Relaxed crystal structures

Pt2Nb4N3 (R-3m), relaxed in r2SCAN:
{"group": "R-3m", "cell": {"a": 2.948, "c": 45.033}, "sites": [["N", "3a", 0, 0, 0], ["Nb", "6c", 0, 0, 0.3644], ["N", "6c", 0, 0, 0.0616], ["Nb", "6c", 0, 0, 0.7596], ["Pt", "6c", 0, 0, 0.1405]]}

KNb2N3 (R-3m), relaxed in r2SCAN:
{"group": "R-3m", "cell": {"a": 3.062, "c": 27.674}, "sites": [["N", "3a", 0, 0, 0], ["Nb", "6c", 0, 0, 0.7166], ["N", "6c", 0, 0, 0.0912], ["K", "3b", 0, 0, 0.5]]}

Nb4P2N3 (P-3m1), relaxed in r2SCAN:
{"group": "P-3m1", "cell": {"a": 3.084, "c": 13.621}, "sites": [["N", "1a", 0, 0, 0], ["Nb", "2d", "1/3", "2/3", 0.101], ["N", "2c", 0, 0, 0.197], ["Nb", "2d", "2/3", "1/3", 0.3021], ["P", "2c", 0, 0, 0.4221]]}

Bi3Nb8N6 (P-3), relaxed in r2SCAN:
{"group": "P-3", "cell": {"a": 5.985, "c": 17.271}, "sites": [["N", "1a", 0, 0, 0], ["N", "3e", 0.5, 0, 0], ["Nb", "2d", "2/3", "1/3", 0.0809], ["Nb", "6g", 0.1672, 0.3339, 0.0809], ["N", "2c", 0, 0, 0.1586], ["N", "6g", 0.496, 0.0002, 0.1593], ["Nb", "2d", "1/3", "2/3", 0.2412], ["Nb", "6g", 0.3284, 0.1717, 0.2394], ["Bi", "6g", 0.3435, -0.0219, 0.3857]]}

Nb3Re2N6 (P-6m2), relaxed in r2SCAN:
{"group": "P-6m2", "cell": {"a": 2.925, "c": 15.334}, "sites": [["Nb", "1c", "1/3", "2/3", 0], ["N", "2g", 0, 0, 0.0939], ["Nb", "2h", "1/3", "2/3", 0.1886], ["N", "2g", 0, 0, 0.2779], ["Re", "2h", "1/3", "2/3", 0.3752], ["N", "2g", 0, 0, 0.4534]]}

Pt2Nb4N3 (R-3m), relaxed in r2SCAN:
{"group": "R-3m", "cell": {"a": 2.933, "c": 45.778}, "sites": [["N", "3a", 0, 0, 0], ["Nb", "6c", 0, 0, 0.3641], ["N", "6c", 0, 0, 0.0617], ["Nb", "6c", 0, 0, 0.4269], ["Pt", "6c", 0, 0, 0.1406]]}

Pt2Nb14N13 (R-3m), relaxed in r2SCAN:
{"group": "R-3m", "cell": {"a": 2.947, "c": 132.024}, "sites": [["N", "3a", 0, 0, 0], ["Nb", "6c", 0, 0, 0.3439], ["Nb", "6c", 0, 0, 0.3657], ["Nb", "6c", 0, 0, 0.3875], ["Nb", "6c", 0, 0, 0.4093], ["Nb", "6c", 0, 0, 0.4311], ["Nb", "6c", 0, 0, 0.4529], ["Nb", "6c", 0, 0, 0.4748], ["N", "6c", 0, 0, 0.0215], ["N", "6c", 0, 0, 0.0433], ["N", "6c", 0, 0, 0.0651], ["N", "6c", 0, 0, 0.0869], ["N", "6c", 0, 0, 0.1087], ["N", "6c", 0, 0, 0.1303], ["Pt", "6c", 0, 0, 0.1577]]}

Au2Nb4N3 (R-3m), relaxed in r2SCAN:
{"group": "R-3m", "cell": {"a": 2.969, "c": 46.342}, "sites": [["N", "3a", 0, 0, 0], ["Nb", "6c", 0, 0, 0.3635], ["N", "6c", 0, 0, 0.0607], ["Nb", "6c", 0, 0, 0.4251], ["Au", "6c", 0, 0, 0.1405]]}

Au2Nb4N3 (R-3m), relaxed in revTPSS:
{"group": "R-3m", "cell": {"a": 2.979, "c": 45.253}, "sites": [["N", "3a", 0, 0, 0], ["Nb", "6c", 0, 0, 0.6974], ["N", "6c", 0, 0, 0.0608], ["Nb", "6c", 0, 0, 0.4245], ["Au", "6c", 0, 0, 0.1406]]}

Au2Nb4N3 (R-3m), relaxed in revTPSS:
{"group": "R-3m", "cell": {"a": 2.949, "c": 46.65}, "sites": [["N", "3a", 0, 0, 0], ["Nb", "6c", 0, 0, 0.3633], ["N", "6c", 0, 0, 0.0602], ["Nb", "6c", 0, 0, 0.4247], ["Au", "6c", 0, 0, 0.808]]}

Pt2Nb14N13 (R3m), relaxed in r2SCAN:
{"group": "R3m", "cell": {"a": 2.946, "c": 132.249}, "sites": [["N", "3a", 0, 0, 0], ["N", "3a", 0, 0, 0.0218], ["N", "3a", 0, 0, 0.0435], ["N", "3a", 0, 0, 0.0653], ["N", "3a", 0, 0, 0.0871], ["N", "3a", 0, 0, 0.1088], ["N", "3a", 0, 0, 0.1305], ["N", "3a", 0, 0, 0.9782], ["N", "3a", 0, 0, 0.9565], ["N", "3a", 0, 0, 0.9347], ["N", "3a", 0, 0, 0.9129], ["N", "3a", 0, 0, 0.8912], ["N", "3a", 0, 0, 0.8695], ["Nb", "3a", 0, 0, 0.3442], ["Nb", "3a", 0, 0, 0.366], ["Nb", "3a", 0, 0, 0.3878], ["Nb", "3a", 0, 0, 0.4095], ["Nb", "3a", 0, 0, 0.4313], ["Nb", "3a", 0, 0, 0.4531], ["Nb", "3a", 0, 0, 0.4749], ["Nb", "3a", 0, 0, 0.3224], ["Nb", "3a", 0, 0, 0.3007], ["Nb", "3a", 0, 0, 0.2789], ["Nb", "3a", 0, 0, 0.2571], ["Nb", "3a", 0, 0, 0.2354], ["Nb", "3a", 0, 0, 0.2136], ["Nb", "3a", 0, 0, 0.1918], ["Pt", "3a", 0, 0, 0.1578], ["Pt", "3a", 0, 0, 0.8424]]}

Pt2Nb14N13 (P3m1), relaxed in r2SCAN:
{"group": "P3m1", "cell": {"a": 2.953, "c": 44.394}, "sites": [["Nb", "1b", "1/3", "2/3", 0], ["Nb", "1b", "1/3", "2/3", 0.0647], ["Nb", "1b", "1/3", "2/3", 0.1295], ["Nb", "1b", "1/3", "2/3", 0.1943], ["Nb", "1b", "1/3", "2/3", 0.2591], ["Nb", "1b", "1/3", "2/3", 0.3239], ["Nb", "1b", "1/3", "2/3", 0.3887], ["Nb", "1b", "1/3", "2/3", 0.4535], ["Nb", "1b", "1/3", "2/3", 0.5183], ["Nb", "1b", "1/3", "2/3", 0.5831], ["Nb", "1b", "1/3", "2/3", 0.6479], ["Nb", "1b", "1/3", "2/3", 0.7127], ["Nb", "1b", "1/3", "2/3", 0.7781], ["Nb", "1b", "1/3", "2/3", 0.8986], ["N", "1a", 0, 0, 0.0328], ["N", "1a", 0, 0, 0.0972], ["N", "1a", 0, 0, 0.1619], ["N", "1a", 0, 0, 0.2267], ["N", "1a", 0, 0, 0.2915], ["N", "1a", 0, 0, 0.3563], ["N", "1a", 0, 0, 0.4211], ["N", "1a", 0, 0, 0.4859], ["N", "1a", 0, 0, 0.5507], ["N", "1a", 0, 0, 0.6154], ["N", "1a", 0, 0, 0.6801], ["N", "1a", 0, 0, 0.744], ["N", "1a", 0, 0, 0.8039], ["Pt", "1a", 0, 0, 0.8509], ["Pt", "1a", 0, 0, 0.9496]]}
